Relaxed structures: amorphous Hf82Al10Zr8 oxide

A learned potential made each cell by melting and quenching, and DFT then relaxed it at 0 K.

A cell of the glass, with its volume free (Al4Hf27O66Zr3), relaxed in r2SCAN+rVV10:
100
Lattice="10.7046 0 0 0 10.7046 0 0 0 10.7046" pbc="T T T"
Hf 4.249 1.675 0.06
O 4.685 7.744 0.431
O 2.443 6.103 0.455
O 9.067 2 0.729
O 3.439 10.55 0.741
O 8.045 4.968 0.931
O 7.787 7.862 0.964
O 0.803 0.88 1.056
O 5.175 5.47 1.245
O 5.889 2.714 1.329
O 0.685 7.875 1.373
O 0.542 3.665 1.495
Hf 0.973 5.747 1.74
O 3.167 2.129 1.817
Hf 4.049 4.002 1.946
Hf 5.986 7.218 1.874
Hf 7.853 9.894 1.852
O 9.87 9.867 1.907
Hf 2.241 0.265 2.313
O 6.034 9.177 2.372
Al 8.395 5.197 2.636
O 2.365 4.556 2.906
Al 1.28 3.129 3.038
O 9.918 6.034 2.965
O 7.058 0.672 3.07
Hf 10.485 8.373 3.179
O 3.689 9.695 3.186
O 7.286 6.39 3.259
O 8.189 3.634 3.375
Hf 6.43 2.585 3.467
O 4.64 7.089 3.458
O 8.487 8.842 3.585
O 5.188 4.228 3.678
O 1.37 6.88 3.68
O 1.307 9.53 3.66
O 1.842 1.662 3.875
Hf 5.423 10.336 3.936
O 4.721 1.584 4.018
O 0.137 3.733 4.246
Zr 2.945 8.058 4.233
Al 4.992 5.729 4.605
Hf 0.244 5.626 4.997
Hf 7.682 7.614 4.964
O 9.744 1.115 5.236
Zr 9.09 2.981 5.232
O 6.099 8.928 5.231
O 3.419 5.959 5.341
O 7.064 2.479 5.443
O 10.006 7.575 5.361
Hf 3.12 1.48 5.451
O 6.432 6.063 5.566
O 4.044 10.51 5.61
O 9.329 5.003 5.993
O 2.973 8.342 6.187
O 4.071 2.842 6.52
O 1.254 5.022 6.607
O 7.888 7.848 6.941
Hf 4.884 9.22 7.005
Hf 10.27 0.776 7.103
O 1.813 1.414 7.124
O 6.094 0.34 7.214
O 9.811 2.798 7.194
Zr 2.838 6.513 7.201
Hf 6.048 2.439 7.325
O 4.943 7.153 7.373
O 0.642 9.758 7.402
Hf 9.857 8.263 7.539
O 6.745 4.238 7.642
Hf 6.749 6.196 7.636
O 8.835 10.166 7.721
Hf 10.251 4.641 7.971
O 0.761 6.952 8.062
Hf 2.917 3.093 8.333
O 3.646 5.012 8.336
O 3.519 10.097 8.31
O 8.881 6.181 8.389
Al 1.868 0.054 8.583
O 5.911 8.982 8.821
O 4.732 2.35 8.889
Hf 7.147 10.59 8.924
O 7.316 1.935 8.991
O 1.093 3.783 9.048
O 10.667 0.914 9.233
O 3.134 7.494 9.178
O 9.336 3.772 9.623
O 2.419 1.571 9.663
O 6.454 6.144 9.673
O 9.858 8.305 9.66
O 1.507 9.503 9.939
Hf 1.221 7.464 10.022
Hf 4.306 5.904 10.113
Hf 4.259 9.328 10.069
O 5.631 0.213 10.385
Hf 8.575 6.522 10.379
Hf 0.201 2.576 10.512
Hf 7.741 3.076 10.644
O 3.738 3.845 10.622
O 8.309 10.301 10.597
O 10.524 5.954 10.7
Hf 10.364 10.156 10.684
